Relaxed surfaces of PdAg2Sn4 (C2/m)

Miller indices refer to the conventional cell with roughly a = 12.8 Å, b = 4.2 Å, c = 6.9 Å, beta = 120.3°. A slab's termination, or an adsorbate's site, needn't be the most stable one. Unless it was free, the lattice is the bulk crystal's, which may come from another functional.

A (20-1) slab (4 Ag, 2 Pd and 8 Sn atoms), relaxed in RPBE:
14
Lattice="4.2506 0 0 2.1253 6.8147 0 0 0 23.8147" pbc="T T F"
Sn 2.125 0.476 7.206
Ag 4.251 2.563 7.428
Sn 2.125 4.45 7.501
Pd 0 0.001 8.897
Sn 4.251 2.318 10.388
Ag 2.125 4.231 10.393
Sn 4.251 6.319 10.542
Sn 2.125 4.166 13.273
Sn 4.251 1.353 13.427
Ag 4.251 6.254 13.421
Pd 4.251 3.67 14.918
Sn 4.251 6.035 16.314
Ag 4.251 1.108 16.387
Sn 2.125 3.195 16.608

A (20-1) slab with CO added as an adsorbate (8 Ag, 1 C, 1 O, 4 Pd and 16 Sn atoms), relaxed in RPBE with the first 16 atoms held:
30
Lattice="2.1253 6.8147 0 -8.5013 0 0 0 0 23.8147" pbc="T T F"
Sn -6.376 0.476 5.956
Sn -2.125 0.476 5.956
Ag -4.251 2.563 6.178
Ag 0 2.563 6.178
Sn -6.376 4.45 6.251
Sn -2.125 4.45 6.251
Pd -4.251 0.001 7.647
Pd 0 0.001 7.647
Sn -4.251 2.318 9.138
Sn 0 2.318 9.138
Ag -6.376 4.231 9.143
Ag -2.125 4.231 9.143
Sn -4.251 6.319 9.292
Sn 0 6.319 9.292
Sn -6.376 4.166 12.023
Sn -2.125 4.166 12.023
Ag -4.248 6.25 12.107
Ag 0.015 6.293 12.125
Sn 0.04 1.362 12.209
Sn -4.264 1.269 12.712
Pd -0.009 3.727 13.611
Pd -4.253 3.777 13.79
Sn -0.03 6.143 14.992
Sn -4.208 6.305 14.957
Ag -0.113 1.277 15.196
Sn -6.459 3.303 15.379
Sn -2.058 3.673 15.495
Ag -4.131 1.359 15.62
C -4.029 1.327 17.817
O -3.878 1.062 18.922

A (20-1) slab with CO added as an adsorbate (8 Ag, 1 C, 1 O, 4 Pd and 16 Sn atoms), relaxed in RPBE with the first 16 atoms held:
30
Lattice="2.1253 6.8147 0 -8.5013 0 0 0 0 23.8147" pbc="T T F"
Sn -6.376 0.476 5.956
Sn -2.125 0.476 5.956
Ag -4.251 2.563 6.178
Ag 0 2.563 6.178
Sn -6.376 4.45 6.251
Sn -2.125 4.45 6.251
Pd -4.251 0.001 7.647
Pd 0 0.001 7.647
Sn -4.251 2.318 9.138
Sn 0 2.318 9.138
Ag -6.376 4.231 9.143
Ag -2.125 4.231 9.143
Sn -4.251 6.319 9.292
Sn 0 6.319 9.292
Sn -6.376 4.166 12.023
Sn -2.125 4.166 12.023
Sn -4.206 1.289 11.964
Sn -0.058 1.343 12.111
Ag -0.002 6.204 12.163
Ag -4.251 6.263 12.347
Pd -4.241 3.514 13.578
Pd -0.015 3.664 13.704
Ag -4.699 0.955 14.879
Ag -7.974 1.065 14.993
Sn 0.3 6.086 15.026
Sn -2.155 2.479 15.063
Sn -4.277 5.587 15.335
Sn -6.373 3.43 15.547
C -2.635 4.1 17.111
O -2.439 4.176 18.248

A (20-1) slab with CO2H added as an adsorbate (8 Ag, 1 C, 1 H, 2 O, 4 Pd and 16 Sn atoms), relaxed in RPBE with the first 16 atoms held:
32
Lattice="2.1253 6.8147 0 -8.5013 0 0 0 0 23.8147" pbc="T T F"
Sn -6.376 0.476 5.956
Sn -2.125 0.476 5.956
Ag -4.251 2.563 6.178
Ag 0 2.563 6.178
Sn -6.376 4.45 6.251
Sn -2.125 4.45 6.251
Pd -4.251 0.001 7.647
Pd 0 0.001 7.647
Sn -4.251 2.318 9.138
Sn 0 2.318 9.138
Ag -6.376 4.231 9.143
Ag -2.125 4.231 9.143
Sn -4.251 6.319 9.292
Sn 0 6.319 9.292
Sn -6.376 4.166 12.023
Sn -2.125 4.166 12.023
Sn 0.026 1.307 11.998
Sn -4.27 1.378 12.101
Ag -4.232 6.237 12.171
Ag -0.014 6.259 12.27
Pd 0.018 3.544 13.636
Pd -4.283 3.71 13.724
Ag -0.329 0.947 14.953
Ag -3.935 1.113 15.016
Sn -4.132 6.148 15.051
Sn -6.412 2.636 15.172
Sn -0.126 5.734 15.22
Sn -2.133 3.41 15.505
C -6.546 3.32 17.377
O 1.214 4.196 17.792
O -5.697 2.629 18.203
H -5.827 2.986 19.11

A (20-1) slab with CO2H added as an adsorbate (8 Ag, 1 C, 1 H, 2 O, 4 Pd and 16 Sn atoms), relaxed in RPBE with the first 16 atoms held:
32
Lattice="2.1253 6.8147 0 -8.5013 0 0 0 0 23.8147" pbc="T T F"
Sn -6.376 0.476 5.956
Sn -2.125 0.476 5.956
Ag -4.251 2.563 6.178
Ag 0 2.563 6.178
Sn -6.376 4.45 6.251
Sn -2.125 4.45 6.251
Pd -4.251 0.001 7.647
Pd 0 0.001 7.647
Sn -4.251 2.318 9.138
Sn 0 2.318 9.138
Ag -6.376 4.231 9.143
Ag -2.125 4.231 9.143
Sn -4.251 6.319 9.292
Sn 0 6.319 9.292
Sn -6.376 4.166 12.023
Sn -2.125 4.166 12.023
Sn -4.23 1.281 11.976
Sn -0.005 1.37 12.081
Ag 0.028 6.226 12.179
Ag -4.267 6.246 12.321
Pd -4.235 3.508 13.62
Pd -0.033 3.682 13.715
Ag -4.623 0.892 14.913
Ag 0.321 1.039 14.99
Sn -2.17 2.553 15.117
Sn 0.082 6.098 15.075
Sn -4.371 5.646 15.289
Sn -6.391 3.34 15.488
C -2.323 3.248 17.334
O -3.015 4.201 17.641
H -1.135 1.852 17.888
O -1.625 2.586 18.306

A (20-1) slab with CO2H added as an adsorbate (8 Ag, 1 C, 1 H, 2 O, 4 Pd and 16 Sn atoms), relaxed in RPBE with the first 16 atoms held:
32
Lattice="2.1253 6.8147 0 -8.5013 0 0 0 0 23.8147" pbc="T T F"
Sn -6.376 0.476 5.956
Sn -2.125 0.476 5.956
Ag -4.251 2.563 6.178
Ag 0 2.563 6.178
Sn -6.376 4.45 6.251
Sn -2.125 4.45 6.251
Pd -4.251 0.001 7.647
Pd 0 0.001 7.647
Sn -4.251 2.318 9.138
Sn 0 2.318 9.138
Ag -6.376 4.231 9.143
Ag -2.125 4.231 9.143
Sn -4.251 6.319 9.292
Sn 0 6.319 9.292
Sn -6.376 4.166 12.023
Sn -2.125 4.166 12.023
Sn -4.157 1.355 11.995
Sn -0.046 1.369 12.09
Ag 0.025 6.238 12.21
Ag -4.211 6.286 12.325
Pd -4.266 3.579 13.649
Pd -0.012 3.66 13.706
Ag -4.788 0.933 14.834
Sn -2.205 2.503 15.039
Ag 0.313 1.038 15.097
Sn -0.026 6.081 15.077
Sn -4.445 5.632 15.428
Sn -6.446 3.372 15.513
O -2.659 3.916 17.372
C -3.364 4.919 17.359
H -4.079 6.379 18.367
O -3.5 5.611 18.529
